Relaxed structures from a DFT study of these cases:
- a 2-atom Ru cluster on monolayer WSe2
- a single Ru adatom on monolayer WSe2
- a 3-atom Ru cluster on monolayer WSe2
- a 4-atom Ru cluster on monolayer WSe2
- a 5-atom Ru cluster on monolayer WSe2
- a 6-atom Ru cluster on monolayer WSe2

They can include metastable forms and reference structures, such as a clean host or a free molecule. Learned potentials proposed many of the starting structures, and made any amorphous part.

A slab (Ru3Se32W16, net moment 2 μB), relaxed in r2SCAN+rVV10:
51
Lattice="13.1976 0 0 6.5988 11.4295 0 0 0 21.8" pbc="T T F"
Se 4.956 6.622 1.948
Se 16.461 9.553 1.948
Se 1.655 0.951 2.003
Se 4.956 0.956 1.993
Se 8.262 0.966 2.011
Se 11.569 0.956 2.034
Se 3.296 3.793 1.979
Se 6.617 3.815 2.011
Se 9.908 3.816 2.031
Se 13.185 3.811 1.993
Se 8.262 6.684 2.034
Se 11.542 6.656 1.993
Se 14.835 6.66 1.971
Se 6.595 9.522 2.01
Se 9.899 9.53 2.003
Se 13.182 9.53 1.979
W 3.296 5.706 3.629
W 18.057 8.52 3.589
W 14.838 8.573 3.629
W 0.023 0.012 3.672
W 3.302 0.002 3.664
W 6.604 -0.001 3.658
W 4.951 2.862 3.658
W 8.255 2.861 3.686
W 11.571 2.866 3.689
W 14.827 2.877 3.652
W 6.597 5.723 3.677
W 9.917 5.73 3.689
W 13.196 5.714 3.66
W 11.555 8.545 3.652
W 8.271 8.586 3.672
W 16.503 11.424 3.677
Se 6.435 9.43 5.229
Se 8.248 0.945 5.337
Se 4.968 0.963 5.321
Se 3.295 3.823 5.31
Se 6.592 3.813 5.337
Se 13.211 3.825 5.347
Se 4.915 6.654 5.309
Se 11.567 6.671 5.347
Se 14.854 6.671 5.3
Se 13.207 9.514 5.31
Se 16.469 9.502 5.309
Se 1.73 1.006 5.389
Se 11.546 0.951 5.412
Se 9.908 3.816 5.352
Se 8.246 6.666 5.412
Se 9.985 9.568 5.389
Ru 8.123 8.897 6.728
Ru 6.816 11.16 6.726
Ru 7.604 10.107 8.634

A slab (Ru3Se32W16, net moment 6 μB), relaxed in r2SCAN+rVV10:
51
Lattice="13.1976 0 0 6.5988 11.4295 0 0 0 21.8" pbc="T T F"
Se 1.646 0.954 2.01
Se 4.938 0.953 1.997
Se 8.232 0.962 1.98
Se 11.545 0.97 2.022
Se 3.301 3.808 1.989
Se 6.612 3.806 2.004
Se 13.181 3.804 2.022
Se 4.959 6.662 1.991
Se 8.259 6.659 2.005
Se 11.531 6.677 1.981
Se 14.853 6.667 1.968
Se 6.602 9.524 1.989
Se 9.893 9.534 1.998
Se 13.184 9.532 1.982
Se 16.5 9.52 1.968
Se 9.928 3.793 2.051
W 3.299 5.715 3.649
W 13.188 5.752 3.636
W 4.949 8.573 3.649
W 14.845 8.573 3.632
W 16.459 11.419 3.635
W 3.3 0 3.673
W 6.594 0.003 3.657
W 8.248 2.833 3.677
W 11.572 2.843 3.719
W 1.658 2.865 3.665
W 4.95 2.858 3.66
W 6.604 5.712 3.666
W 9.918 5.728 3.678
W 8.249 8.572 3.661
W 11.543 8.575 3.658
W 6.596 11.419 3.665
Se 8.243 0.934 5.335
Se 1.632 0.963 5.342
Se 4.952 0.955 5.33
Se 3.312 3.818 5.327
Se 6.594 3.806 5.332
Se 4.945 6.67 5.317
Se 8.249 6.673 5.332
Se 11.561 6.681 5.336
Se 14.851 6.687 5.306
Se 6.598 9.51 5.327
Se 9.898 9.522 5.331
Se 13.202 9.523 5.311
Se 16.481 9.511 5.306
Se 11.509 0.822 5.373
Se 9.869 3.827 5.386
Se 13.292 3.909 5.374
Ru 11.694 2.773 6.711
Ru 13.686 1.616 7.683
Ru 12.189 2.494 9.076

A slab (Ru3Se32W16, net moment 4 μB), relaxed in PBEsol:
51
Lattice="13.0828 0 0 6.5414 11.33 0 0 0 21.6103" pbc="T T F"
Se 8.172 0.951 1.943
Se 8.177 6.595 1.942
Se 11.446 6.602 1.942
Se 14.716 6.586 1.928
Se 9.814 9.448 1.94
Se 13.075 9.453 1.932
Se 1.628 0.939 1.964
Se 11.462 0.939 1.959
Se 4.906 0.951 1.963
Se 3.274 3.781 1.958
Se 6.539 3.789 1.964
Se 9.813 3.772 1.95
Se 13.078 3.771 1.95
Se 4.911 6.635 1.992
Se 6.542 9.435 1.986
Se 16.374 9.428 1.999
W 6.549 0.002 3.628
W 9.808 0.033 3.628
W 4.906 2.84 3.635
W 8.179 2.834 3.625
W 11.444 2.831 3.624
W 14.715 2.837 3.627
W 6.562 5.681 3.641
W 9.812 5.663 3.624
W 13.085 5.663 3.62
W 16.332 5.672 3.633
W 8.206 8.466 3.616
W 11.447 8.497 3.608
W 14.672 8.455 3.604
W 9.812 11.327 3.63
W 13.078 0.003 3.655
W 4.939 8.499 3.672
Se 4.91 0.944 5.3
Se 1.649 0.962 5.307
Se 8.172 0.951 5.317
Se 3.263 3.777 5.304
Se 6.55 3.778 5.303
Se 9.813 3.779 5.3
Se 13.076 3.778 5.297
Se 8.194 6.605 5.317
Se 11.449 6.61 5.287
Se 14.705 6.602 5.311
Se 9.832 9.433 5.293
Se 13.066 9.435 5.295
Se 16.194 9.491 5.279
Se 11.432 0.925 5.352
Se 4.893 6.556 5.366
Se 6.683 9.478 5.37
Ru 17.898 8.679 6.556
Ru 17.847 10.979 7.538
Ru 15.868 10.012 7.621

A slab (Ru3Se32W16, net moment 4 μB), relaxed in rev-vdW-DF2:
51
Lattice="13.2181 0 0 6.609 11.4472 0 0 0 21.8338" pbc="T T F"
Se 11.577 0.946 1.99
Se 1.645 0.95 1.993
Se 4.957 0.961 1.99
Se 8.259 0.959 1.976
Se 3.307 3.821 1.987
Se 6.605 3.828 1.991
Se 9.915 3.81 1.978
Se 13.214 3.809 1.98
Se 4.961 6.704 2.023
Se 8.263 6.663 1.967
Se 11.566 6.67 1.971
Se 14.868 6.656 1.958
Se 6.61 9.533 2.016
Se 9.917 9.546 1.966
Se 13.212 9.549 1.962
Se 16.541 9.527 2.033
W 14.824 8.541 3.645
W 8.295 8.552 3.649
W 11.565 8.585 3.644
W 6.615 0.001 3.665
W 9.91 0.033 3.674
W 13.213 0.005 3.693
W 4.956 2.871 3.671
W 8.263 2.865 3.661
W 11.563 2.859 3.661
W 14.868 2.867 3.665
W 6.631 5.739 3.676
W 9.913 5.721 3.659
W 13.22 5.721 3.658
W 16.499 5.731 3.671
W 4.989 8.589 3.712
W 9.914 11.444 3.666
Se 4.959 0.955 5.344
Se 3.298 3.817 5.35
Se 6.617 3.818 5.348
Se 9.915 3.817 5.345
Se 13.211 3.816 5.344
Se 11.566 6.677 5.332
Se 9.933 9.53 5.337
Se 13.197 9.532 5.339
Se 16.363 9.587 5.335
Se 11.554 0.937 5.401
Se 1.667 0.972 5.353
Se 8.252 0.968 5.359
Se 4.946 6.626 5.411
Se 8.28 6.673 5.36
Se 14.855 6.668 5.359
Se 6.754 9.573 5.408
Ru 18.089 8.778 6.624
Ru 16.034 10.065 7.733
Ru 18.014 11.064 7.657

A slab (Ru3Se32W16, net moment 2 μB), relaxed in PBEsol:
51
Lattice="13.0828 0 0 6.5414 11.33 0 0 0 21.6103" pbc="T T F"
Se 4.912 0.948 1.949
Se 3.267 3.759 1.935
Se 4.915 6.559 1.902
Se 14.702 6.6 1.927
Se 13.066 9.448 1.935
Se 16.315 9.475 1.902
Se 1.638 0.941 1.963
Se 11.471 0.949 1.998
Se 8.192 0.959 1.972
Se 6.562 3.782 1.972
Se 9.823 3.783 1.996
Se 13.067 3.777 1.953
Se 8.193 6.628 1.998
Se 11.44 6.595 1.953
Se 6.543 9.443 1.979
Se 9.811 9.446 1.963
W 17.893 8.442 3.548
W 0.025 0.018 3.649
W 3.274 0.002 3.628
W 4.907 2.837 3.623
W 14.698 2.853 3.619
W 3.267 5.656 3.591
W 6.54 5.674 3.645
W 13.08 5.663 3.628
W 8.204 8.51 3.649
W 11.455 8.47 3.619
W 14.708 8.499 3.591
W 13.087 11.328 3.623
W 16.361 11.324 3.645
W 8.184 2.837 3.656
W 11.472 2.84 3.663
W 9.831 5.683 3.663
Se 6.361 9.338 5.201
Se 8.174 0.935 5.313
Se 4.926 0.956 5.295
Se 3.267 3.793 5.284
Se 6.532 3.779 5.313
Se 9.822 3.783 5.332
Se 13.098 3.792 5.326
Se 4.869 6.597 5.282
Se 11.469 6.615 5.326
Se 14.726 6.614 5.272
Se 13.095 9.43 5.284
Se 16.324 9.416 5.282
Se 11.442 0.943 5.398
Se 1.724 1.005 5.365
Se 8.173 6.605 5.398
Se 9.909 9.488 5.365
Ru 8.053 8.802 6.693
Ru 6.743 11.071 6.693
Ru 7.399 9.936 8.564

A slab (Ru3Se32W16, net moment 2 μB), relaxed in rev-vdW-DF2:
51
Lattice="13.2181 0 0 6.609 11.4472 0 0 0 21.8338" pbc="T T F"
Se 4.965 6.631 1.934
Se 16.486 9.569 1.934
Se 1.655 0.952 1.994
Se 4.963 0.957 1.979
Se 8.276 0.968 2
Se 11.588 0.957 2.027
Se 3.301 3.799 1.966
Se 6.629 3.822 2
Se 9.924 3.822 2.021
Se 13.204 3.817 1.982
Se 8.275 6.696 2.027
Se 11.559 6.665 1.982
Se 14.856 6.669 1.959
Se 6.61 9.54 2.008
Se 9.914 9.543 1.994
Se 13.202 9.545 1.966
W 3.301 5.715 3.632
W 18.082 8.532 3.589
W 14.861 8.587 3.632
W 0.023 0.017 3.687
W 3.308 0.002 3.666
W 4.958 2.867 3.661
W 8.269 2.866 3.692
W 11.588 2.869 3.697
W 14.851 2.883 3.657
W 6.606 5.732 3.682
W 9.931 5.739 3.697
W 13.215 5.722 3.666
W 8.288 8.597 3.687
W 11.575 8.558 3.657
W 13.223 11.445 3.661
W 16.529 11.44 3.682
Se 4.977 0.965 5.341
Se 3.302 3.831 5.331
Se 4.921 6.665 5.33
Se 14.878 6.682 5.32
Se 6.438 9.44 5.254
Se 13.23 9.529 5.331
Se 16.494 9.515 5.33
Se 8.259 0.945 5.358
Se 1.738 1.012 5.408
Se 11.557 0.955 5.439
Se 6.601 3.818 5.358
Se 9.923 3.821 5.376
Se 13.231 3.83 5.37
Se 8.258 6.67 5.44
Se 11.585 6.682 5.37
Se 10.007 9.585 5.408
Ru 8.14 8.901 6.776
Ru 6.822 11.184 6.776
Ru 7.49 10.047 8.655

A slab (Ru4Se32W16, net moment 2 μB), relaxed in r2SCAN+rVV10:
52
Lattice="13.1976 0 0 6.5988 11.4295 0 0 0 21.8" pbc="T T F"
Se 1.659 0.97 1.997
Se 4.949 0.969 2.01
Se 8.239 0.97 1.997
Se 11.55 0.963 2.004
Se 3.301 3.818 2.024
Se 6.597 3.819 2.023
Se 9.897 3.8 2.008
Se 13.198 3.802 2.009
Se 8.248 6.635 1.986
Se 14.85 6.635 1.986
Se 4.949 6.665 2.022
Se 11.549 6.656 1.993
Se 6.603 9.53 2.005
Se 9.914 9.536 1.969
Se 13.182 9.535 1.969
Se 16.493 9.529 2.005
W 8.292 8.544 3.618
W 14.802 8.544 3.62
W 11.547 8.576 3.645
W 9.89 0.028 3.658
W 13.205 0.027 3.66
W 1.649 2.858 3.681
W 4.948 2.866 3.685
W 8.247 2.858 3.679
W 11.547 2.856 3.673
W 6.599 5.724 3.684
W 9.9 5.706 3.662
W 13.197 5.707 3.664
W 16.496 5.724 3.685
W 4.949 8.563 3.669
W 9.896 11.427 3.661
W 13.198 11.426 3.66
Se 1.658 0.949 5.339
Se 4.949 0.946 5.328
Se 8.24 0.95 5.338
Se 3.298 3.817 5.348
Se 6.601 3.817 5.348
Se 9.902 3.81 5.341
Se 13.191 3.81 5.341
Se 8.266 6.671 5.329
Se 11.548 6.671 5.318
Se 14.831 6.673 5.331
Se 6.663 9.521 5.255
Se 9.901 9.515 5.313
Se 13.194 9.516 5.314
Se 16.433 9.522 5.254
Se 11.547 0.913 5.385
Se 4.951 6.698 5.411
Ru 6.551 9.472 7.587
Ru 16.546 9.463 7.586
Ru 18.145 11.113 7.606
Ru 4.953 7.83 7.655

A slab (Ru4Se32W16), relaxed in r2SCAN+rVV10:
52
Lattice="13.1976 0 0 6.5988 11.4295 0 0 0 21.8" pbc="T T F"
Se 1.644 0.957 1.994
Se 4.953 0.96 1.994
Se 8.261 0.962 1.972
Se 11.535 0.962 1.972
Se 3.301 3.818 2.004
Se 6.604 3.824 2.001
Se 9.897 3.824 2.008
Se 13.19 3.825 1.997
Se 4.952 6.661 2.006
Se 8.249 6.673 2.02
Se 11.546 6.673 2.019
Se 14.847 6.66 2.005
Se 6.602 9.498 1.988
Se 9.9 9.522 2.02
Se 13.195 9.497 1.986
Se 16.498 9.516 1.993
W 9.898 0.004 3.647
W 13.231 11.409 3.621
W 19.762 11.41 3.625
W 3.298 0.003 3.662
W 4.953 2.873 3.664
W 8.247 2.855 3.662
W 11.549 2.856 3.661
W 14.841 2.874 3.658
W 6.599 5.717 3.681
W 9.898 5.722 3.683
W 13.197 5.717 3.679
W 16.497 5.718 3.669
W 4.949 8.567 3.664
W 8.248 8.577 3.682
W 11.55 8.575 3.685
W 14.849 8.566 3.662
Se 1.595 0.95 5.271
Se 5 0.943 5.27
Se 8.249 0.943 5.316
Se 11.545 0.945 5.316
Se 6.604 3.805 5.341
Se 9.898 3.802 5.33
Se 13.192 3.806 5.337
Se 4.943 6.669 5.341
Se 8.248 6.672 5.349
Se 14.852 6.669 5.339
Se 6.587 9.531 5.332
Se 13.214 9.531 5.33
Se 16.497 9.529 5.32
Se 3.295 3.776 5.38
Se 11.55 6.671 5.35
Se 9.906 9.553 5.397
Ru 3.192 2.531 7.637
Ru 1.734 0.767 7.653
Ru 4.926 1.043 7.685
Ru 10.066 10.702 7.666

A slab (Ru4Se32W16, net moment 2 μB), relaxed in r2SCAN+rVV10:
52
Lattice="13.1976 0 0 6.5988 11.4295 0 0 0 21.8" pbc="T T F"
Se 13.197 9.524 1.949
Se 1.642 0.957 2.026
Se 4.91 0.988 1.974
Se 8.288 0.988 1.974
Se 11.556 0.957 2.026
Se 3.297 3.809 2.012
Se 6.599 3.818 2.014
Se 9.9 3.809 2.011
Se 13.198 3.8 2.026
Se 11.537 6.614 1.973
Se 14.858 6.615 1.974
Se 4.956 6.663 2.014
Se 8.242 6.663 2.015
Se 6.599 9.527 2.011
Se 9.847 9.541 1.974
Se 16.548 9.541 1.974
W 6.599 0.1 3.575
W 11.461 8.522 3.575
W 14.933 8.522 3.575
W 1.658 2.862 3.689
W 4.944 2.865 3.677
W 8.253 2.865 3.677
W 11.54 2.862 3.689
W 3.304 5.707 3.677
W 6.599 5.715 3.685
W 9.894 5.706 3.677
W 13.197 5.723 3.679
W 4.958 8.572 3.677
W 8.239 8.573 3.677
W 6.599 11.42 3.689
W 9.906 11.425 3.679
W 16.49 11.425 3.679
Se 13.197 9.524 4.975
Se 1.652 0.951 5.347
Se 11.546 0.952 5.347
Se 6.599 3.809 5.346
Se 13.198 3.812 5.347
Se 4.948 6.668 5.346
Se 8.249 6.668 5.346
Se 4.937 0.962 5.377
Se 8.261 0.962 5.377
Se 3.306 3.814 5.355
Se 9.892 3.814 5.356
Se 11.546 6.652 5.377
Se 14.85 6.652 5.377
Se 6.599 9.517 5.356
Se 9.884 9.531 5.377
Se 16.512 9.531 5.377
Ru 11.889 8.769 6.737
Ru 14.508 8.769 6.734
Ru 13.198 11.038 6.734
Ru 13.201 9.527 8.616

A slab (Ru4Se32W16), relaxed in PBEsol:
52
Lattice="13.0828 0 0 6.5414 11.33 0 0 0 21.6103" pbc="T T F"
Se 8.193 0.956 1.919
Se 11.432 0.956 1.92
Se 6.546 9.408 1.943
Se 13.077 9.405 1.944
Se 16.353 9.429 1.949
Se 1.633 0.948 1.967
Se 4.906 0.952 1.969
Se 3.269 3.786 1.956
Se 6.547 3.793 1.956
Se 9.812 3.795 1.967
Se 13.078 3.792 1.959
Se 4.906 6.599 1.967
Se 8.179 6.62 1.984
Se 11.447 6.621 1.987
Se 14.719 6.598 1.967
Se 9.815 9.445 1.983
W 9.812 0.005 3.606
W 8.175 2.827 3.625
W 11.448 2.826 3.626
W 4.905 2.865 3.63
W 14.718 2.857 3.63
W 3.271 5.66 3.641
W 6.541 5.666 3.647
W 4.905 8.49 3.629
W 14.718 8.489 3.629
W 9.809 11.326 3.645
W 13.135 11.301 3.582
W 19.573 11.302 3.584
W 9.812 5.674 3.654
W 13.085 5.666 3.65
W 8.178 8.512 3.652
W 11.445 8.51 3.662
Se 1.553 0.939 5.239
Se 4.986 0.941 5.228
Se 8.182 0.933 5.288
Se 11.44 0.933 5.289
Se 6.549 3.77 5.316
Se 9.811 3.767 5.303
Se 13.074 3.77 5.315
Se 4.9 6.611 5.316
Se 8.174 6.617 5.323
Se 11.45 6.613 5.328
Se 14.726 6.612 5.318
Se 6.524 9.449 5.308
Se 16.354 9.447 5.29
Se 13.104 9.45 5.309
Se 3.267 3.735 5.373
Se 9.818 9.475 5.397
Ru 1.746 0.722 7.554
Ru 4.872 1.127 7.557
Ru 3.158 2.536 7.567
Ru 10.002 10.64 7.596

A slab (Ru4Se32W16), relaxed in rev-vdW-DF2:
52
Lattice="13.2181 0 0 6.609 11.4472 0 0 0 21.8338" pbc="T T F"
Se 1.649 0.957 1.998
Se 4.958 0.96 1.998
Se 8.277 0.965 1.951
Se 11.551 0.965 1.952
Se 3.304 3.823 1.988
Se 6.614 3.831 1.988
Se 9.913 3.833 1.997
Se 13.213 3.831 1.988
Se 4.958 6.668 1.994
Se 8.264 6.687 2.012
Se 11.564 6.688 2.014
Se 14.871 6.667 1.994
Se 6.612 9.508 1.972
Se 9.916 9.543 2.013
Se 13.214 9.506 1.972
Se 16.523 9.528 1.978
W 9.914 0.005 3.645
W 13.27 11.419 3.621
W 19.776 11.42 3.625
W 4.957 2.891 3.67
W 8.26 2.856 3.664
W 11.566 2.856 3.665
W 14.869 2.887 3.668
W 3.305 5.721 3.675
W 6.609 5.726 3.684
W 9.914 5.733 3.691
W 13.22 5.726 3.686
W 4.955 8.577 3.666
W 8.262 8.598 3.688
W 11.565 8.596 3.696
W 14.872 8.577 3.665
W 9.911 11.443 3.684
Se 1.572 0.95 5.287
Se 5.035 0.949 5.279
Se 8.268 0.943 5.335
Se 11.556 0.944 5.336
Se 16.523 9.544 5.337
Se 3.3 3.777 5.417
Se 6.617 3.812 5.362
Se 9.913 3.807 5.35
Se 13.209 3.812 5.361
Se 4.95 6.679 5.362
Se 8.259 6.686 5.37
Se 11.569 6.683 5.374
Se 14.878 6.679 5.362
Se 6.591 9.543 5.353
Se 13.24 9.545 5.353
Se 9.919 9.57 5.439
Ru 1.766 0.753 7.644
Ru 4.923 1.114 7.655
Ru 3.21 2.559 7.663
Ru 10.086 10.753 7.69

A slab (Ru4Se32W16, net moment 2 μB), relaxed in PBEsol:
52
Lattice="13.0828 0 0 6.5414 11.33 0 0 0 21.6103" pbc="T T F"
Se 4.861 0.983 1.928
Se 8.222 0.983 1.928
Se 11.436 6.55 1.928
Se 14.73 6.55 1.928
Se 13.083 9.442 1.916
Se 9.755 9.461 1.928
Se 16.41 9.461 1.928
Se 1.627 0.949 1.987
Se 11.456 0.949 1.987
Se 3.27 3.776 1.973
Se 6.542 3.787 1.975
Se 9.812 3.776 1.973
Se 13.083 3.767 1.987
Se 4.915 6.604 1.975
Se 8.168 6.604 1.975
Se 6.541 9.442 1.973
W 6.541 0.117 3.536
W 11.346 8.439 3.536
W 14.82 8.439 3.536
W 4.904 2.839 3.647
W 8.178 2.839 3.647
W 3.276 5.66 3.647
W 9.807 5.66 3.647
W 13.083 5.679 3.646
W 4.913 8.496 3.647
W 8.17 8.496 3.647
W 9.825 11.323 3.646
W 16.341 11.323 3.646
W 1.645 2.838 3.658
W 11.438 2.838 3.658
W 6.542 5.665 3.657
W 6.541 11.32 3.658
Se 13.083 9.441 4.907
Se 1.638 0.943 5.322
Se 11.445 0.943 5.322
Se 3.279 3.781 5.332
Se 6.541 3.775 5.326
Se 9.803 3.782 5.332
Se 13.083 3.78 5.322
Se 4.904 6.61 5.326
Se 8.179 6.61 5.326
Se 6.541 9.432 5.332
Se 4.89 0.955 5.363
Se 8.193 0.955 5.363
Se 11.447 6.589 5.363
Se 14.719 6.589 5.363
Se 9.794 9.45 5.363
Se 16.371 9.45 5.363
Ru 11.774 8.686 6.668
Ru 14.392 8.686 6.667
Ru 13.083 10.954 6.667
Ru 13.083 9.442 8.536

A slab (Ru4Se32W16, net moment 2 μB), relaxed in rev-vdW-DF2:
52
Lattice="13.2181 0 0 6.609 11.4472 0 0 0 21.8338" pbc="T T F"
Se 13.218 9.539 1.942
Se 1.644 0.959 2.017
Se 4.915 0.992 1.959
Se 8.303 0.992 1.959
Se 11.574 0.959 2.017
Se 3.303 3.815 2.001
Se 6.609 3.824 2.003
Se 9.915 3.815 2.001
Se 13.218 3.806 2.017
Se 11.554 6.623 1.959
Se 14.882 6.623 1.959
Se 4.964 6.673 2.003
Se 8.254 6.673 2.003
Se 6.609 9.541 2.002
Se 9.86 9.556 1.959
Se 16.576 9.556 1.959
W 6.609 0.112 3.577
W 11.468 8.529 3.577
W 14.968 8.529 3.577
W 1.662 2.867 3.696
W 4.953 2.869 3.683
W 8.265 2.869 3.683
W 11.557 2.867 3.696
W 3.309 5.717 3.683
W 6.609 5.724 3.691
W 9.909 5.717 3.683
W 13.218 5.737 3.683
W 4.965 8.585 3.684
W 8.253 8.585 3.684
W 6.609 11.437 3.696
W 9.926 11.44 3.683
W 16.511 11.44 3.684
Se 13.218 9.539 4.969
Se 1.656 0.952 5.369
Se 4.941 0.965 5.406
Se 8.277 0.965 5.406
Se 11.562 0.952 5.369
Se 3.313 3.821 5.379
Se 6.609 3.816 5.369
Se 9.905 3.82 5.379
Se 13.218 3.82 5.369
Se 4.957 6.678 5.369
Se 8.262 6.678 5.369
Se 11.565 6.658 5.406
Se 14.872 6.658 5.406
Se 6.609 9.53 5.379
Se 9.897 9.548 5.406
Se 16.54 9.548 5.406
Ru 11.904 8.78 6.759
Ru 14.533 8.78 6.758
Ru 13.218 11.058 6.758
Ru 13.219 9.54 8.638

A slab (Ru5Se32W16, net moment 4 μB), relaxed in r2SCAN+rVV10:
53
Lattice="13.1976 0 0 6.5988 11.4295 0 0 0 21.8" pbc="T T F"
Se 8.246 0.947 2.01
Se 1.662 0.952 2.004
Se 4.95 0.959 2.023
Se 11.543 0.957 1.999
Se 3.306 3.79 1.995
Se 6.604 3.78 1.987
Se 9.909 3.81 2.02
Se 13.21 3.8 1.995
Se 4.92 6.679 1.978
Se 8.267 6.662 2.001
Se 11.547 6.659 2.025
Se 14.832 6.673 1.988
Se 6.573 9.549 1.957
Se 13.197 9.527 2.015
Se 16.48 9.534 2.002
Se 9.94 9.55 1.977
W 6.56 5.698 3.615
W 16.471 5.698 3.64
W 8.251 8.64 3.59
W 6.598 0.001 3.683
W 9.896 0.003 3.673
W 13.198 0.004 3.651
W 8.249 2.849 3.673
W 1.655 2.853 3.67
W 4.954 2.866 3.68
W 11.575 2.855 3.668
W 9.915 5.697 3.681
W 13.214 5.691 3.662
W 11.541 8.578 3.679
W 14.844 8.566 3.673
W 18.145 8.587 3.65
W 9.899 11.425 3.677
Se 8.125 6.771 5.237
Se 1.646 0.948 5.333
Se 8.249 0.947 5.343
Se 11.562 0.943 5.329
Se 4.947 0.958 5.344
Se 3.298 3.814 5.337
Se 13.211 3.801 5.343
Se 4.913 6.653 5.305
Se 14.856 6.656 5.328
Se 6.604 9.515 5.327
Se 13.2 9.526 5.342
Se 16.502 9.522 5.33
Se 9.912 3.738 5.37
Se 6.639 3.851 5.35
Se 11.627 6.679 5.38
Se 9.877 9.476 5.364
Ru 9.695 5.823 6.66
Ru 7.246 7.698 7.341
Ru 7.432 5.1 7.444
Ru 5.387 6.416 7.643
Ru 9.46 8.104 7.554

A slab (Ru5Se32W16, net moment 6 μB), relaxed in r2SCAN+rVV10:
53
Lattice="13.1976 0 0 6.5988 11.4295 0 0 0 21.8" pbc="T T F"
Se 8.252 0.95 2.017
Se 1.654 0.982 1.99
Se 4.984 0.97 1.976
Se 11.518 0.969 1.982
Se 3.301 3.816 2.019
Se 6.595 3.809 2.018
Se 9.896 3.808 2.012
Se 13.192 3.821 2.013
Se 8.245 6.648 2.001
Se 4.943 6.666 2.011
Se 11.551 6.669 2
Se 14.851 6.678 1.998
Se 6.589 9.496 1.96
Se 9.907 9.499 1.953
Se 13.201 9.532 2.013
Se 16.497 9.531 2.016
W 8.251 8.576 3.635
W 9.94 11.401 3.6
W 19.765 11.403 3.6
W 6.596 0.008 3.68
W 9.902 0.007 3.683
W 4.947 2.837 3.678
W 11.543 2.844 3.674
W 8.248 2.854 3.677
W 14.842 2.89 3.664
W 6.592 5.715 3.676
W 9.902 5.716 3.669
W 13.21 5.743 3.668
W 16.48 5.732 3.677
W 4.954 8.571 3.668
W 11.539 8.572 3.66
W 14.848 8.57 3.677
Se 1.662 0.794 5.263
Se 4.914 0.937 5.345
Se 11.595 0.944 5.349
Se 8.248 0.953 5.349
Se 6.6 3.807 5.339
Se 9.894 3.813 5.336
Se 13.153 3.853 5.344
Se 4.947 6.677 5.339
Se 8.251 6.684 5.32
Se 11.544 6.683 5.332
Se 6.63 9.541 5.321
Se 9.876 9.54 5.321
Se 13.19 9.525 5.332
Se 16.501 9.526 5.337
Se 3.329 3.834 5.364
Se 14.845 6.676 5.352
Ru 1.609 2.665 6.666
Ru 8.087 10.876 7.358
Ru 13.081 1.105 7.798
Ru 3.065 1.006 8.044
Ru 1.418 2.22 9.1

A slab (Ru5Se32W16, net moment 2 μB), relaxed in r2SCAN+rVV10:
53
Lattice="13.1976 0 0 6.5988 11.4295 0 0 0 21.8" pbc="T T F"
Se 1.617 0.976 1.973
Se 4.971 0.971 1.958
Se 8.269 0.958 2.002
Se 11.55 0.952 2.02
Se 3.289 3.815 2.011
Se 6.602 3.811 1.998
Se 9.906 3.8 2.01
Se 13.201 3.813 2.024
Se 8.237 6.65 1.999
Se 11.554 6.632 1.971
Se 4.936 6.664 2.002
Se 14.844 6.662 2.015
Se 6.588 9.524 2.014
Se 9.879 9.517 1.993
Se 13.23 9.534 1.971
Se 16.501 9.523 2.013
W 6.598 0.007 3.643
W 3.291 0.061 3.601
W 8.217 8.542 3.649
W 11.584 8.537 3.599
W 0.019 0.008 3.677
W 1.648 2.845 3.68
W 4.951 2.854 3.654
W 8.247 2.859 3.671
W 11.553 2.858 3.683
W 6.569 5.711 3.666
W 9.913 5.723 3.661
W 13.185 5.723 3.679
W 16.493 5.715 3.682
W 4.943 8.554 3.678
W 14.849 8.569 3.67
W 16.499 11.424 3.68
Se 10.011 9.609 5.239
Se 4.942 0.93 5.322
Se 8.24 0.951 5.327
Se 11.554 0.952 5.342
Se 3.307 3.801 5.333
Se 6.587 3.799 5.329
Se 9.899 3.814 5.334
Se 13.201 3.815 5.347
Se 8.242 6.604 5.339
Se 14.84 6.67 5.343
Se 13.171 9.542 5.317
Se 16.492 9.518 5.342
Se 1.676 0.928 5.352
Se 4.943 6.663 5.351
Se 11.505 6.713 5.373
Se 6.576 9.536 5.365
Ru 8.454 8.629 6.667
Ru 11.279 10 7.217
Ru 10.703 7.799 7.666
Ru 9.249 10.603 8.161
Ru 8.998 8.533 9.042

A slab (Ru5Se32W16, net moment 4 μB), relaxed in r2SCAN+rVV10:
53
Lattice="13.1976 0 0 6.5988 11.4295 0 0 0 21.8" pbc="T T F"
Se 1.634 0.946 1.986
Se 4.95 0.942 1.982
Se 8.274 0.967 1.97
Se 11.546 0.958 1.995
Se 3.291 3.818 1.993
Se 6.615 3.826 2.008
Se 9.897 3.821 2.016
Se 13.179 3.82 1.995
Se 4.961 6.67 2.001
Se 8.247 6.676 2.032
Se 11.537 6.672 2.025
Se 14.84 6.665 1.992
Se 6.605 9.511 2.009
Se 9.891 9.513 2.004
Se 13.192 9.492 1.98
Se 16.502 9.52 1.996
W 4.96 2.865 3.634
W 14.827 2.856 3.643
W 9.878 11.416 3.649
W 13.244 11.406 3.61
W 9.899 0.002 3.656
W 8.252 2.849 3.671
W 11.547 2.859 3.672
W 6.592 5.721 3.688
W 9.892 5.717 3.692
W 13.201 5.716 3.674
W 16.496 5.738 3.653
W 4.948 8.568 3.67
W 8.255 8.584 3.692
W 11.541 8.586 3.681
W 14.846 8.565 3.657
W 19.781 11.419 3.656
Se 5.005 0.917 5.248
Se 8.245 0.939 5.324
Se 11.543 0.947 5.33
Se 1.639 0.955 5.318
Se 3.293 3.801 5.294
Se 9.896 3.802 5.346
Se 13.2 3.806 5.335
Se 4.935 6.671 5.348
Se 11.552 6.674 5.344
Se 14.852 6.67 5.333
Se 6.585 9.528 5.345
Se 13.213 9.535 5.325
Se 16.492 9.527 5.324
Se 6.583 3.8 5.369
Se 8.245 6.674 5.358
Se 9.912 9.565 5.387
Ru 5.271 1.376 7.545
Ru 3.425 3.031 7.557
Ru 5.807 3.607 7.71
Ru 2.019 1.237 7.777
Ru 10.362 11.141 7.92
